Relaxed structures from a DFT study of the Rh vacancy on Rh/Si-terminated MnP-type RhSi(010)

They can include metastable forms and reference structures, such as a clean host or a free molecule. Learned potentials proposed many of the starting structures, and made any amorphous part.

A slab (Rh47Si48), relaxed in r2SCAN with the first 32 atoms held:
95
Lattice="11.0889 6.3786 0 0 12.7571 0 0 0 23" pbc="T T F"
Si 1.019 2.826 6.5
Rh 2.784 4.481 6.5
Rh 0.011 5.087 6.5
Rh 5.556 5.087 6.5
Si 3.791 6.741 6.5
Si 9.336 6.741 6.5
Si 1.019 9.205 6.5
Si 6.563 9.205 6.5
Rh 2.784 10.86 6.5
Rh 8.328 10.86 6.5
Rh 0.011 11.465 6.5
Rh 5.556 11.465 6.5
Si 3.791 13.12 6.5
Si 9.336 13.12 6.5
Si 6.563 15.584 6.5
Rh 8.328 17.238 6.5
Rh 2.761 1.897 8.045
Si 4.525 3.552 8.045
Si 1.753 6.016 8.045
Si 7.298 6.016 8.045
Rh 5.533 7.671 8.045
Rh 11.077 7.67 8.045
Rh 2.761 8.276 8.045
Rh 8.305 8.276 8.045
Si 4.525 9.931 8.045
Si 10.07 9.931 8.045
Si 1.753 12.394 8.045
Si 7.298 12.394 8.045
Rh 5.533 14.049 8.045
Rh 11.077 14.049 8.045
Rh 8.305 14.655 8.045
Si 10.07 16.309 8.045
Si 1.019 2.833 9.601
Rh 2.79 4.486 9.584
Rh 0.019 5.087 9.589
Rh 5.564 5.089 9.578
Si 3.798 6.739 9.61
Si 9.342 6.732 9.61
Si 1.023 9.216 9.609
Si 6.57 9.215 9.608
Rh 2.792 10.862 9.587
Rh 8.338 10.862 9.591
Rh 0.02 11.463 9.584
Rh 5.564 11.467 9.583
Si 3.79 13.107 9.601
Si 9.336 13.114 9.614
Si 6.573 15.592 9.605
Rh 8.336 17.237 9.585
Rh 2.756 1.916 11.103
Si 4.526 3.561 11.125
Si 1.737 6.023 11.121
Si 7.292 5.998 11.145
Rh 11.081 7.646 11.124
Rh 5.527 7.658 11.114
Rh 2.753 8.306 11.125
Rh 8.303 8.289 11.116
Si 4.524 9.946 11.137
Si 10.081 9.927 11.148
Si 7.287 12.381 11.147
Rh 5.521 14.042 11.107
Rh 11.067 14.043 11.12
Rh 8.292 14.664 11.129
Si 10.057 16.317 11.137
Si 1.752 12.375 11.159
Si 1.113 2.753 12.747
Rh 2.783 4.453 12.712
Rh 5.551 5.052 12.743
Si 3.818 6.736 12.728
Si 9.358 6.757 12.718
Si 1.042 9.212 12.74
Si 6.579 9.204 12.722
Si 9.354 13.115 12.737
Si 3.789 13.172 12.695
Rh 0.025 5.051 12.751
Rh 8.336 10.882 12.756
Rh 5.543 11.434 12.763
Si 6.567 15.571 12.754
Rh 8.319 17.265 12.784
Rh 11.085 17.814 12.759
Rh 2.772 10.952 12.861
Si 4.364 3.315 13.991
Si 1.735 6.14 14.093
Si 7.259 6.143 14.122
Rh 5.479 7.686 14.075
Rh 11.075 7.657 14.094
Rh 2.706 8.254 14.063
Rh 8.256 8.264 14.074
Si 4.501 9.791 14.145
Si 10.072 9.786 14.099
Si 7.258 12.514 14.127
Rh 5.391 14.033 14.052
Rh 11.017 14.064 14.076
Rh 8.225 14.623 14.088
Si 10.022 16.163 14.121
Si 1.643 12.481 14.169

A slab (Rh47Si48), relaxed in r2SCAN with the first 32 atoms held:
95
Lattice="11.0889 6.3786 0 0 12.7571 0 0 0 23" pbc="T T F"
Si 1.019 2.826 6.5
Rh 2.784 4.481 6.5
Rh 0.011 5.087 6.5
Rh 5.556 5.087 6.5
Si 3.791 6.741 6.5
Si 9.336 6.741 6.5
Si 1.019 9.205 6.5
Si 6.563 9.205 6.5
Rh 2.784 10.86 6.5
Rh 8.328 10.86 6.5
Rh 0.011 11.465 6.5
Rh 5.556 11.465 6.5
Si 3.791 13.12 6.5
Si 9.336 13.12 6.5
Si 6.563 15.584 6.5
Rh 8.328 17.238 6.5
Rh 2.761 1.897 8.045
Si 4.525 3.552 8.045
Si 1.753 6.016 8.045
Si 7.298 6.016 8.045
Rh 5.533 7.671 8.045
Rh 11.077 7.67 8.045
Rh 2.761 8.276 8.045
Rh 8.305 8.276 8.045
Si 4.525 9.931 8.045
Si 10.07 9.931 8.045
Si 1.753 12.394 8.045
Si 7.298 12.394 8.045
Rh 5.533 14.049 8.045
Rh 11.077 14.049 8.045
Rh 8.305 14.655 8.045
Si 10.07 16.309 8.045
Si 1.026 2.841 9.582
Rh 2.793 4.474 9.575
Rh 0.02 5.096 9.579
Rh 5.568 5.088 9.592
Si 3.799 6.724 9.606
Si 9.34 6.729 9.605
Si 1.02 9.207 9.615
Si 6.574 9.208 9.613
Rh 2.795 10.858 9.58
Rh 8.333 10.862 9.565
Rh 0.021 11.46 9.562
Rh 5.567 11.459 9.597
Si 3.788 13.103 9.594
Si 9.344 13.12 9.614
Si 6.565 15.588 9.607
Rh 8.334 17.235 9.591
Rh 2.757 1.914 11.148
Si 4.524 3.576 11.139
Si 7.317 6.023 11.143
Rh 11.081 7.636 11.097
Rh 5.535 7.66 11.127
Rh 2.752 8.239 11.109
Rh 8.311 8.296 11.124
Si 4.523 9.908 11.128
Si 10.027 9.973 11.122
Rh 5.513 14.038 11.125
Rh 11.066 14.046 11.145
Rh 8.286 14.659 11.123
Si 10.052 16.315 11.121
Si 1.76 5.983 11.157
Si 1.729 12.362 11.204
Si 7.31 12.369 11.153
Si 0.992 2.911 12.519
Rh 2.876 10.782 12.624
Si 3.762 12.994 12.633
Rh 11.083 17.784 12.618
Si 3.809 6.756 12.745
Si 6.549 15.585 12.706
Rh 2.797 4.447 12.84
Rh 0.031 5.08 12.769
Rh 5.555 5.089 12.754
Si 9.46 6.782 12.773
Si 1.049 9.227 12.77
Si 6.634 9.198 12.752
Rh 8.361 10.893 12.808
Rh 5.6 11.45 12.762
Si 9.332 13.134 12.751
Rh 8.308 17.278 12.768
Rh 0.243 1.435 14.043
Si 2.698 1.969 13.993
Si 1.697 6.161 14.139
Si 7.31 6.173 14.105
Rh 5.496 7.699 14.078
Rh 2.696 8.252 14.104
Rh 8.331 8.263 14.107
Si 4.492 9.801 14.105
Si 7.202 12.565 14.116
Rh 5.266 14.107 14.056
Rh 10.978 14.087 14.092
Rh 8.156 14.651 14.089
Si 10.029 16.201 14.089
Si 4.576 3.543 14.188
Si 10.128 9.767 14.156

A slab (Rh47Si48), relaxed in r2SCAN with the first 32 atoms held:
95
Lattice="11.0889 6.3786 0 0 12.7571 0 0 0 23" pbc="T T F"
Si 1.019 2.826 6.5
Rh 2.784 4.481 6.5
Rh 0.011 5.087 6.5
Rh 5.556 5.087 6.5
Si 3.791 6.741 6.5
Si 9.336 6.741 6.5
Si 1.019 9.205 6.5
Si 6.563 9.205 6.5
Rh 2.784 10.86 6.5
Rh 8.328 10.86 6.5
Rh 0.011 11.465 6.5
Rh 5.556 11.465 6.5
Si 3.791 13.12 6.5
Si 9.336 13.12 6.5
Si 6.563 15.584 6.5
Rh 8.328 17.238 6.5
Rh 2.761 1.897 8.045
Si 4.525 3.552 8.045
Si 1.753 6.016 8.045
Si 7.298 6.016 8.045
Rh 5.533 7.671 8.045
Rh 11.077 7.67 8.045
Rh 2.761 8.276 8.045
Rh 8.305 8.276 8.045
Si 4.525 9.931 8.045
Si 10.07 9.931 8.045
Si 1.753 12.394 8.045
Si 7.298 12.394 8.045
Rh 5.533 14.049 8.045
Rh 11.077 14.049 8.045
Rh 8.305 14.655 8.045
Si 10.07 16.309 8.045
Si 1.03 2.836 9.592
Rh 2.789 4.485 9.594
Rh 0.018 5.082 9.593
Rh 5.562 5.091 9.576
Si 3.795 6.726 9.611
Si 9.336 6.723 9.584
Si 1.023 9.201 9.622
Si 6.568 9.209 9.595
Rh 2.792 10.856 9.576
Rh 8.335 10.879 9.595
Rh 0.022 11.455 9.584
Rh 5.561 11.464 9.6
Si 3.795 13.109 9.608
Si 9.351 13.128 9.619
Si 6.561 15.598 9.616
Rh 8.334 17.24 9.582
Rh 0.003 1.264 11.143
Rh 2.759 1.915 11.105
Rh 5.548 7.64 11.133
Rh 2.758 8.248 11.12
Rh 8.322 8.306 11.081
Si 4.508 9.913 11.135
Si 7.266 12.449 11.093
Rh 5.508 14.072 11.126
Rh 8.294 14.688 11.128
Si 10.05 16.328 11.141
Si 4.53 3.606 11.173
Si 1.747 5.985 11.164
Si 7.284 5.976 11.171
Si 10.078 9.954 11.15
Si 1.758 12.356 11.184
Rh 11.072 14.014 11.154
Si 1.075 2.838 12.626
Si 9.349 6.785 12.603
Si 6.625 9.164 12.694
Rh 2.881 10.813 12.653
Rh 8.309 10.847 12.653
Rh 0.009 11.479 12.704
Rh 5.589 11.456 12.704
Rh 2.773 4.526 12.826
Si 3.841 6.783 12.774
Si 1.062 9.24 12.758
Si 3.73 13.065 12.755
Si 9.376 13.107 12.758
Si 6.568 15.6 12.76
Rh 5.551 5.07 12.873
Rh 11.067 11.303 12.929
Rh 8.312 17.331 12.862
Si 0.486 0.748 13.982
Rh 2.591 1.855 14.035
Si 9.699 9.655 14.023
Rh 5.584 7.703 14.12
Rh 2.724 8.289 14.111
Si 4.527 9.823 14.09
Si 7.245 12.554 14.051
Rh 5.398 14.065 14.068
Rh 11.032 14.06 14.079
Rh 8.238 14.645 14.063
Si 10.066 16.173 14.101
Si 4.456 3.404 14.169
Si 1.723 6.167 14.181
Si 7.32 6.191 14.236
Rh 9.375 7.543 14.745

A slab (Rh47Si48), relaxed in r2SCAN with the first 32 atoms held:
95
Lattice="11.0889 6.3786 0 0 12.7571 0 0 0 23" pbc="T T F"
Si 1.019 2.826 6.5
Rh 2.784 4.481 6.5
Rh 0.011 5.087 6.5
Rh 5.556 5.087 6.5
Si 3.791 6.741 6.5
Si 9.336 6.741 6.5
Si 1.019 9.205 6.5
Si 6.563 9.205 6.5
Rh 2.784 10.86 6.5
Rh 8.328 10.86 6.5
Rh 0.011 11.465 6.5
Rh 5.556 11.465 6.5
Si 3.791 13.12 6.5
Si 9.336 13.12 6.5
Si 6.563 15.584 6.5
Rh 8.328 17.238 6.5
Rh 2.761 1.897 8.045
Si 4.525 3.552 8.045
Si 1.753 6.016 8.045
Si 7.298 6.016 8.045
Rh 5.533 7.671 8.045
Rh 11.077 7.67 8.045
Rh 2.761 8.276 8.045
Rh 8.305 8.276 8.045
Si 4.525 9.931 8.045
Si 10.07 9.931 8.045
Si 1.753 12.394 8.045
Si 7.298 12.394 8.045
Rh 5.533 14.049 8.045
Rh 11.077 14.049 8.045
Rh 8.305 14.655 8.045
Si 10.07 16.309 8.045
Rh 2.801 10.845 9.55
Rh 0.028 11.459 9.544
Si 1.028 2.825 9.646
Rh 2.798 4.456 9.587
Rh 0.029 5.084 9.593
Rh 5.571 5.081 9.6
Si 3.803 6.723 9.602
Si 9.334 6.719 9.576
Si 1.029 9.213 9.605
Si 6.572 9.224 9.608
Rh 8.349 10.867 9.604
Rh 5.565 11.473 9.594
Si 3.796 13.124 9.621
Si 9.352 13.118 9.614
Si 6.562 15.589 9.614
Rh 8.341 17.24 9.584
Rh 2.718 1.817 11.147
Si 4.478 3.542 11.137
Si 1.761 6.014 11.138
Si 7.308 6.026 11.129
Rh 11.053 7.61 11.08
Rh 5.534 7.674 11.111
Rh 2.762 8.256 11.096
Rh 8.314 8.296 11.099
Si 4.507 9.941 11.148
Si 1.772 12.289 11.118
Si 7.281 12.415 11.124
Rh 5.511 14.054 11.128
Rh 11.08 14.081 11.136
Rh 8.304 14.692 11.111
Si 10.085 16.357 11.144
Si 10.134 9.894 11.188
Rh 0.022 5.138 12.62
Rh 2.794 4.551 12.724
Rh 5.586 5.077 12.721
Si 3.766 6.728 12.746
Si 9.381 6.803 12.707
Si 6.602 9.206 12.71
Rh 2.862 10.808 12.691
Rh 8.335 10.912 12.716
Rh 0.021 11.521 12.742
Si 9.386 13.158 12.71
Si 6.598 15.595 12.706
Si 1.071 9.226 12.772
Rh 5.575 11.459 12.764
Si 3.725 13.078 12.83
Rh 8.358 17.295 12.768
Si 1.098 0.972 13.107
Si 4.549 3.484 14.096
Si 7.293 6.188 14.096
Rh 5.488 7.678 14.059
Rh 2.707 8.239 14.117
Rh 8.329 8.32 14.065
Si 4.493 9.792 14.108
Si 10.019 9.902 14.054
Si 7.269 12.563 14.085
Rh 5.438 14.091 14.056
Rh 11.01 14.094 14.113
Rh 8.252 14.658 14.059
Si 10.064 16.224 14.124
Rh 2.718 2.039 14.263
Si 1.707 6.125 14.377
Si 1.222 3.826 14.493

A slab (Rh47Si48), relaxed in r2SCAN with the first 32 atoms held:
95
Lattice="11.0889 6.3786 0 0 12.7571 0 0 0 23" pbc="T T F"
Si 1.019 2.826 6.5
Rh 2.784 4.481 6.5
Rh 0.011 5.087 6.5
Rh 5.556 5.087 6.5
Si 3.791 6.741 6.5
Si 9.336 6.741 6.5
Si 1.019 9.205 6.5
Si 6.563 9.205 6.5
Rh 2.784 10.86 6.5
Rh 8.328 10.86 6.5
Rh 0.011 11.465 6.5
Rh 5.556 11.465 6.5
Si 3.791 13.12 6.5
Si 9.336 13.12 6.5
Si 6.563 15.584 6.5
Rh 8.328 17.238 6.5
Rh 2.761 1.897 8.045
Si 4.525 3.552 8.045
Si 1.753 6.016 8.045
Si 7.298 6.016 8.045
Rh 5.533 7.671 8.045
Rh 11.077 7.67 8.045
Rh 2.761 8.276 8.045
Rh 8.305 8.276 8.045
Si 4.525 9.931 8.045
Si 10.07 9.931 8.045
Si 1.753 12.394 8.045
Si 7.298 12.394 8.045
Rh 5.533 14.049 8.045
Rh 11.077 14.049 8.045
Rh 8.305 14.655 8.045
Si 10.07 16.309 8.045
Si 1.027 2.836 9.611
Rh 2.789 4.487 9.573
Rh 0.026 5.076 9.589
Rh 5.562 5.089 9.584
Si 3.789 6.729 9.609
Si 9.346 6.727 9.598
Si 1.032 9.207 9.607
Si 6.564 9.217 9.603
Rh 2.794 10.859 9.562
Rh 8.337 10.86 9.585
Rh 0.023 11.457 9.575
Rh 5.565 11.464 9.576
Si 3.797 13.103 9.598
Si 9.347 13.109 9.604
Si 6.557 15.598 9.61
Rh 8.337 17.236 9.575
Rh 2.747 1.932 11.101
Si 4.472 3.583 11.14
Si 7.303 6.013 11.12
Rh 11.072 7.638 11.107
Rh 5.526 7.657 11.098
Rh 2.757 8.315 11.11
Rh 8.299 8.289 11.101
Si 10.061 9.924 11.118
Si 4.513 9.953 11.142
Si 1.759 12.357 11.15
Si 7.282 12.388 11.132
Rh 5.516 14.03 11.101
Rh 11.075 14.019 11.111
Rh 8.295 14.673 11.101
Si 10.075 16.313 11.131
Si 1.781 5.958 11.21
Si 1.063 2.842 12.684
Rh 0.046 5.047 12.719
Rh 5.529 5.066 12.705
Si 3.799 6.663 12.687
Si 9.36 6.739 12.709
Si 1.05 9.211 12.722
Si 6.571 9.204 12.704
Rh 8.328 10.883 12.738
Si 3.783 13.136 12.708
Si 9.328 13.122 12.704
Si 6.585 15.601 12.693
Rh 8.338 17.262 12.733
Rh 2.78 10.912 12.844
Rh 0.02 11.438 12.765
Rh 5.546 11.428 12.776
Si 1.696 6.157 13.929
Rh 5.468 7.668 14.028
Rh 2.733 8.231 14.025
Rh 8.242 8.256 14.045
Rh 5.459 14.084 14.015
Rh 11.001 14.068 14.037
Rh 2.701 1.96 14.06
Si 4.52 3.458 14.067
Si 7.272 6.143 14.095
Rh 11.017 7.712 14.055
Si 4.51 9.787 14.136
Si 10.042 9.811 14.098
Si 7.253 12.534 14.107
Si 1.703 12.566 14.127
Rh 8.232 14.645 14.06
Si 10.032 16.181 14.11

A slab (Rh47Si48), relaxed in r2SCAN with the first 32 atoms held:
95
Lattice="11.0889 6.3786 0 0 12.7571 0 0 0 23" pbc="T T F"
Si 1.019 2.826 6.5
Rh 2.784 4.481 6.5
Rh 0.011 5.087 6.5
Rh 5.556 5.087 6.5
Si 3.791 6.741 6.5
Si 9.336 6.741 6.5
Si 1.019 9.205 6.5
Si 6.563 9.205 6.5
Rh 2.784 10.86 6.5
Rh 8.328 10.86 6.5
Rh 0.011 11.465 6.5
Rh 5.556 11.465 6.5
Si 3.791 13.12 6.5
Si 9.336 13.12 6.5
Si 6.563 15.584 6.5
Rh 8.328 17.238 6.5
Rh 2.761 1.897 8.045
Si 4.525 3.552 8.045
Si 1.753 6.016 8.045
Si 7.298 6.016 8.045
Rh 5.533 7.671 8.045
Rh 11.077 7.67 8.045
Rh 2.761 8.276 8.045
Rh 8.305 8.276 8.045
Si 4.525 9.931 8.045
Si 10.07 9.931 8.045
Si 1.753 12.394 8.045
Si 7.298 12.394 8.045
Rh 5.533 14.049 8.045
Rh 11.077 14.049 8.045
Rh 8.305 14.655 8.045
Si 10.07 16.309 8.045
Rh 2.792 4.468 9.58
Rh 0.023 5.074 9.594
Rh 5.568 5.084 9.578
Si 3.781 6.72 9.608
Si 9.357 6.73 9.594
Si 1.033 9.218 9.602
Si 6.56 9.22 9.597
Rh 2.793 10.866 9.582
Rh 8.345 10.864 9.593
Rh 0.028 11.456 9.552
Rh 5.567 11.47 9.582
Si 3.795 13.114 9.605
Si 9.358 13.108 9.608
Si 6.579 15.6 9.597
Rh 8.346 17.245 9.573
Si 1.019 2.837 9.671
Rh 2.756 1.864 11.057
Si 4.507 3.543 11.115
Si 7.307 6.021 11.118
Rh 11.02 7.633 11.078
Rh 5.507 7.654 11.094
Rh 2.745 8.29 11.099
Rh 8.265 8.281 11.08
Si 4.504 9.933 11.124
Si 7.293 12.413 11.102
Rh 5.545 14.041 11.095
Rh 11.076 14.01 11.123
Rh 8.319 14.684 11.098
Si 10.093 16.344 11.145
Si 1.722 5.979 11.151
Si 10.065 9.908 11.151
Si 1.735 12.399 11.152
Rh 8.38 10.88 12.645
Rh 2.832 4.55 12.71
Rh 5.613 5.075 12.701
Si 3.797 6.726 12.714
Si 9.385 6.763 12.716
Si 1.03 9.2 12.715
Si 6.565 9.194 12.694
Rh 5.566 11.432 12.718
Si 3.803 13.125 12.683
Si 9.412 13.08 12.679
Si 6.623 15.593 12.681
Rh 8.369 17.266 12.739
Rh 2.785 10.887 12.764
Rh 0.024 11.454 12.814
Rh 0.069 1.528 13.811
Si 1.163 3.63 13.995
Rh 2.681 8.231 14.048
Rh 8.25 8.268 14.034
Rh 5.495 14.058 13.996
Rh 8.269 14.603 14.03
Rh 2.766 1.972 14.092
Si 4.596 3.428 14.077
Si 1.656 6.088 14.119
Si 7.28 6.148 14.089
Rh 5.469 7.682 14.056
Si 4.471 9.783 14.092
Si 9.912 9.891 14.052
Si 7.28 12.509 14.051
Si 1.734 12.63 14.075
Rh 11.004 14.031 14.076
Si 10.021 16.178 14.114

A slab (Rh47Si48), relaxed in r2SCAN with the first 32 atoms held:
95
Lattice="11.0889 6.3786 0 0 12.7571 0 0 0 23" pbc="T T F"
Si 1.019 2.826 6.5
Rh 2.784 4.481 6.5
Rh 0.011 5.087 6.5
Rh 5.556 5.087 6.5
Si 3.791 6.741 6.5
Si 9.336 6.741 6.5
Si 1.019 9.205 6.5
Si 6.563 9.205 6.5
Rh 2.784 10.86 6.5
Rh 8.328 10.86 6.5
Rh 0.011 11.465 6.5
Rh 5.556 11.465 6.5
Si 3.791 13.12 6.5
Si 9.336 13.12 6.5
Si 6.563 15.584 6.5
Rh 8.328 17.238 6.5
Rh 2.761 1.897 8.045
Si 4.525 3.552 8.045
Si 1.753 6.016 8.045
Si 7.298 6.016 8.045
Rh 5.533 7.671 8.045
Rh 11.077 7.67 8.045
Rh 2.761 8.276 8.045
Rh 8.305 8.276 8.045
Si 4.525 9.931 8.045
Si 10.07 9.931 8.045
Si 1.753 12.394 8.045
Si 7.298 12.394 8.045
Rh 5.533 14.049 8.045
Rh 11.077 14.049 8.045
Rh 8.305 14.655 8.045
Si 10.07 16.309 8.045
Si 1.02 2.845 9.591
Rh 2.793 4.481 9.564
Rh 0.019 5.093 9.585
Rh 5.566 5.079 9.584
Si 3.793 6.726 9.612
Si 9.342 6.734 9.606
Si 1.027 9.21 9.607
Si 6.578 9.219 9.601
Rh 2.796 10.861 9.605
Rh 8.344 10.859 9.576
Rh 0.018 11.464 9.58
Rh 5.573 11.472 9.583
Si 3.807 13.117 9.589
Si 9.335 13.114 9.609
Si 6.561 15.603 9.608
Rh 8.339 17.241 9.594
Rh 2.758 1.94 11.119
Si 1.735 6.001 11.122
Si 7.291 6.019 11.134
Rh 5.529 7.681 11.092
Rh 11.079 7.654 11.101
Rh 2.753 8.272 11.139
Rh 8.306 8.291 11.114
Si 4.543 9.913 11.129
Si 1.721 12.395 11.135
Si 7.304 12.374 11.142
Rh 11.065 14.039 11.115
Rh 5.529 14.054 11.138
Rh 8.286 14.663 11.108
Si 10.063 16.32 11.142
Si 4.515 3.581 11.22
Si 10.066 9.945 11.151
Rh 2.746 4.545 12.624
Rh 5.638 5.145 12.644
Si 3.807 13.134 12.554
Si 1.091 2.789 12.699
Si 9.383 6.752 12.724
Si 1.046 9.19 12.718
Si 6.555 9.186 12.745
Rh 2.818 10.886 12.657
Rh 5.547 11.393 12.72
Si 9.335 13.134 12.722
Si 3.836 6.735 12.766
Rh 8.313 10.896 12.806
Rh 0.033 11.434 12.782
Rh 11.078 11.427 12.785
Si 6.492 15.65 12.776
Rh 8.355 17.253 12.754
Rh 0.023 1.273 14.066
Si 1.734 6.129 14.093
Si 7.264 6.153 14.099
Rh 5.473 7.686 14.123
Rh 2.683 8.265 14.093
Rh 8.269 8.264 14.073
Si 10.071 9.769 14.111
Rh 5.413 13.843 14.078
Rh 10.998 14.061 14.07
Rh 8.162 14.652 14.052
Si 10.02 16.147 14.102
Si 7.269 12.516 14.153
Si 4.485 9.814 14.323
Si 1.647 12.382 14.274
Si 3.952 12.082 14.843

A slab (Rh47Si48), relaxed in r2SCAN with the first 32 atoms held:
95
Lattice="11.0889 6.3786 0 0 12.7571 0 0 0 23" pbc="T T F"
Si 1.019 2.826 6.5
Rh 2.784 4.481 6.5
Rh 0.011 5.087 6.5
Rh 5.556 5.087 6.5
Si 3.791 6.741 6.5
Si 9.336 6.741 6.5
Si 1.019 9.205 6.5
Si 6.563 9.205 6.5
Rh 2.784 10.86 6.5
Rh 8.328 10.86 6.5
Rh 0.011 11.465 6.5
Rh 5.556 11.465 6.5
Si 3.791 13.12 6.5
Si 9.336 13.12 6.5
Si 6.563 15.584 6.5
Rh 8.328 17.238 6.5
Rh 2.761 1.897 8.045
Si 4.525 3.552 8.045
Si 1.753 6.016 8.045
Si 7.298 6.016 8.045
Rh 5.533 7.671 8.045
Rh 11.077 7.67 8.045
Rh 2.761 8.276 8.045
Rh 8.305 8.276 8.045
Si 4.525 9.931 8.045
Si 10.07 9.931 8.045
Si 1.753 12.394 8.045
Si 7.298 12.394 8.045
Rh 5.533 14.049 8.045
Rh 11.077 14.049 8.045
Rh 8.305 14.655 8.045
Si 10.07 16.309 8.045
Rh 2.805 10.853 9.548
Rh 0.025 11.449 9.543
Si 1.023 2.84 9.644
Rh 2.79 4.468 9.602
Rh 0.028 5.091 9.577
Rh 5.559 5.083 9.597
Si 3.784 6.717 9.616
Si 9.335 6.713 9.571
Si 1.032 9.213 9.597
Si 6.57 9.221 9.605
Rh 8.349 10.879 9.596
Rh 5.576 11.466 9.605
Si 3.813 13.127 9.614
Si 9.352 13.116 9.619
Si 6.552 15.587 9.622
Rh 8.331 17.237 9.585
Rh 11.06 7.571 11.041
Rh 2.725 1.847 11.097
Si 7.284 6.018 11.124
Rh 5.525 7.665 11.116
Rh 2.754 8.281 11.08
Rh 8.313 8.31 11.088
Si 4.513 9.938 11.141
Si 10.118 9.972 11.148
Si 1.773 12.319 11.101
Rh 5.521 14.048 11.13
Rh 11.067 14.028 11.133
Rh 8.296 14.678 11.112
Si 10.061 16.326 11.122
Si 4.467 3.554 11.152
Si 1.714 5.998 11.175
Si 7.313 12.39 11.154
Rh 2.873 10.831 12.647
Si 9.392 6.767 12.663
Si 1.054 9.22 12.725
Si 6.63 9.206 12.695
Rh 0.001 11.457 12.724
Si 9.42 13.12 12.706
Si 6.559 15.604 12.707
Rh 2.683 4.661 12.835
Rh 5.533 5.078 12.758
Si 3.757 6.784 12.755
Rh 8.505 10.864 12.796
Rh 5.629 11.463 12.755
Si 3.678 13.104 12.808
Rh 8.322 17.286 12.754
Si 1.003 0.767 13.242
Rh 10.973 9.269 13.242
Rh 8.375 8.325 14.004
Rh 5.379 14.091 14.036
Rh 8.238 14.667 14.039
Rh 2.547 2.216 14.077
Si 7.299 6.197 14.096
Rh 5.512 7.704 14.055
Rh 2.725 8.363 14.101
Si 4.538 9.84 14.098
Si 7.262 12.592 14.072
Rh 11.002 14.09 14.105
Si 10.033 16.228 14.116
Si 4.536 3.47 14.155
Si 1.798 6.312 14.416
Si 1.221 4.089 14.666
Si 9.575 10.245 14.81

A slab (Rh47Si48), relaxed in r2SCAN with the first 32 atoms held:
95
Lattice="11.0889 6.3786 0 0 12.7571 0 0 0 23" pbc="T T F"
Si 1.019 2.826 6.5
Rh 2.784 4.481 6.5
Rh 0.011 5.087 6.5
Rh 5.556 5.087 6.5
Si 3.791 6.741 6.5
Si 9.336 6.741 6.5
Si 1.019 9.205 6.5
Si 6.563 9.205 6.5
Rh 2.784 10.86 6.5
Rh 8.328 10.86 6.5
Rh 0.011 11.465 6.5
Rh 5.556 11.465 6.5
Si 3.791 13.12 6.5
Si 9.336 13.12 6.5
Si 6.563 15.584 6.5
Rh 8.328 17.238 6.5
Rh 2.761 1.897 8.045
Si 4.525 3.552 8.045
Si 1.753 6.016 8.045
Si 7.298 6.016 8.045
Rh 5.533 7.671 8.045
Rh 11.077 7.67 8.045
Rh 2.761 8.276 8.045
Rh 8.305 8.276 8.045
Si 4.525 9.931 8.045
Si 10.07 9.931 8.045
Si 1.753 12.394 8.045
Si 7.298 12.394 8.045
Rh 5.533 14.049 8.045
Rh 11.077 14.049 8.045
Rh 8.305 14.655 8.045
Si 10.07 16.309 8.045
Si 1.018 2.844 9.588
Rh 2.791 4.479 9.566
Rh 0.017 5.091 9.588
Rh 5.565 5.088 9.583
Si 3.792 6.731 9.617
Si 9.341 6.734 9.608
Si 1.029 9.199 9.618
Si 6.572 9.212 9.608
Rh 2.79 10.857 9.598
Rh 8.331 10.86 9.572
Rh 0.02 11.462 9.574
Rh 5.562 11.463 9.588
Si 3.796 13.113 9.591
Si 9.341 13.118 9.612
Si 6.567 15.605 9.602
Rh 8.34 17.247 9.598
Rh 2.756 1.919 11.146
Si 7.289 6.023 11.142
Rh 5.527 7.687 11.118
Rh 11.079 7.651 11.11
Rh 2.758 8.267 11.148
Rh 8.308 8.29 11.129
Si 4.53 9.926 11.132
Si 10.026 9.971 11.138
Si 1.725 12.363 11.131
Si 7.304 12.379 11.143
Rh 5.525 14.041 11.097
Rh 11.071 14.033 11.129
Rh 8.29 14.669 11.112
Si 10.081 16.314 11.142
Si 4.503 3.596 11.191
Si 1.759 5.972 11.163
Si 0.971 2.881 12.612
Si 3.835 13.065 12.595
Rh 5.655 5.114 12.657
Si 1.043 9.185 12.743
Si 9.316 13.152 12.74
Si 6.522 15.644 12.707
Rh 8.376 17.252 12.734
Rh 2.747 4.454 12.77
Si 3.828 6.671 12.766
Si 9.411 6.759 12.766
Si 6.611 9.188 12.752
Rh 2.812 10.88 12.771
Rh 8.313 10.917 12.824
Rh 0.032 11.434 12.777
Rh 5.561 11.43 12.766
Rh 11.077 11.462 12.767
Si 2.971 2.151 13.911
Rh 5.347 14.134 14.006
Rh 0.099 1.346 14.068
Si 1.722 6.125 14.139
Si 7.294 6.133 14.104
Rh 5.493 7.668 14.08
Rh 2.702 8.232 14.075
Rh 8.293 8.254 14.101
Si 4.504 9.766 14.141
Si 10.057 9.813 14.146
Si 1.748 12.52 14.054
Si 7.173 12.58 14.138
Rh 10.99 14.062 14.088
Rh 8.152 14.661 14.077
Si 10.021 16.155 14.117
